Relaxed surfaces of WMo2O9 (P21/m)

Miller indices refer to the conventional cell with roughly a = 11.7 Å, b = 3.7 Å, c = 7.0 Å, beta = 103.9°. A slab's termination, or an adsorbate's site, needn't be the most stable one. Unless it was free, the lattice is the bulk crystal's, which may come from another functional.

A (001) slab (8 Mo, 36 O and 4 W atoms), relaxed in r2SCAN+rVV10:
48
Lattice="3.6923 0 0 0 11.5747 0 0 0 27.9506" pbc="T T F"
O 2.769 1.787 7.365
O 2.769 5.643 7.381
O 2.769 9.508 7.39
W 2.769 1.909 9.045
Mo 2.769 5.775 9.039
Mo 2.769 9.638 9.048
O 2.769 3.669 9.29
O 2.769 7.523 9.28
O 2.769 11.392 9.291
O 0.923 1.659 9.584
O 0.923 5.52 9.581
O 0.923 9.378 9.567
O 2.769 1.67 11.449
O 2.769 5.525 11.441
O 2.769 9.385 11.429
O 0.923 3.509 11.733
O 0.923 7.385 11.718
O 0.923 11.238 11.72
W 0.923 1.417 11.983
Mo 0.923 5.262 11.96
Mo 0.923 9.125 11.967
O 0.923 5.416 13.618
O 0.923 9.253 13.629
O 0.923 1.517 13.668
O 2.769 3.477 14.283
O 2.769 7.315 14.321
O 2.769 11.153 14.333
W 2.769 3.577 15.968
Mo 2.769 7.443 15.984
Mo 2.769 11.307 15.99
O 2.769 1.484 16.217
O 2.769 5.331 16.231
O 2.769 9.184 16.233
O 0.923 3.323 16.501
O 0.923 7.184 16.521
O 0.923 11.043 16.51
O 2.769 3.335 18.367
O 2.769 7.19 18.383
O 2.769 11.048 18.369
O 0.923 1.325 18.661
O 0.923 5.176 18.659
O 0.923 9.046 18.671
W 0.923 3.085 18.906
Mo 0.923 6.93 18.903
Mo 0.923 10.793 18.912
O 0.923 3.207 20.586
O 0.923 7.061 20.561
O 0.923 10.925 20.57

A (001) slab (12 Mo, 54 O and 6 W atoms), relaxed in r2SCAN+rVV10 with the first 30 atoms held:
72
Lattice="3.6923 0 0 0 11.5747 0 0 0 34.8607" pbc="T T F"
O 0.923 5.413 13.63
O 0.923 9.257 13.637
O 0.923 1.519 13.671
O 2.769 3.475 14.28
O 2.769 7.311 14.314
O 2.769 11.155 14.321
W 2.769 3.578 15.965
Mo 2.769 7.445 15.976
Mo 2.769 11.309 15.979
O 2.769 1.485 16.208
O 2.769 5.331 16.224
O 2.769 9.185 16.219
O 0.923 3.324 16.501
O 0.923 7.183 16.514
O 0.923 11.043 16.498
O 2.769 11.05 18.347
O 2.769 3.334 18.36
O 2.769 7.19 18.363
O 0.923 1.327 18.636
O 0.923 9.048 18.642
O 0.923 5.173 18.653
W 0.923 3.08 18.895
Mo 0.923 6.924 18.882
Mo 0.923 10.789 18.884
O 0.923 7.078 20.54
O 0.923 10.922 20.547
O 0.923 3.184 20.581
O 2.769 1.245 21.231
O 2.769 5.139 21.19
O 2.769 8.976 21.224
O 2.769 1.789 7.369
O 2.769 5.644 7.39
O 2.769 9.505 7.397
W 2.769 1.91 9.049
Mo 2.769 5.776 9.048
Mo 2.769 9.639 9.055
O 2.769 3.669 9.296
O 2.769 7.523 9.289
O 2.769 11.393 9.296
O 0.923 1.659 9.588
O 0.923 5.521 9.592
O 0.923 9.379 9.575
O 2.769 9.385 11.436
O 2.769 1.671 11.452
O 2.769 5.526 11.451
O 0.923 3.511 11.74
O 0.923 7.386 11.729
O 0.923 11.238 11.724
W 0.923 1.417 11.985
Mo 0.923 5.262 11.971
Mo 0.923 9.126 11.974
Mo 2.769 1.396 22.889
W 2.769 5.241 22.875
Mo 2.769 9.107 22.886
O 2.769 3.148 23.121
O 2.769 6.995 23.136
O 2.769 10.848 23.132
O 0.923 1.132 23.409
O 0.923 4.987 23.408
O 0.923 8.848 23.425
O 2.769 1.137 25.269
O 2.769 4.999 25.273
O 2.769 8.855 25.285
O 0.923 2.989 25.564
O 0.923 6.84 25.565
O 0.923 10.71 25.572
Mo 0.923 0.883 25.812
W 0.923 4.748 25.811
Mo 0.923 8.595 25.805
O 0.923 1.014 27.471
O 0.923 4.869 27.491
O 0.923 8.728 27.463
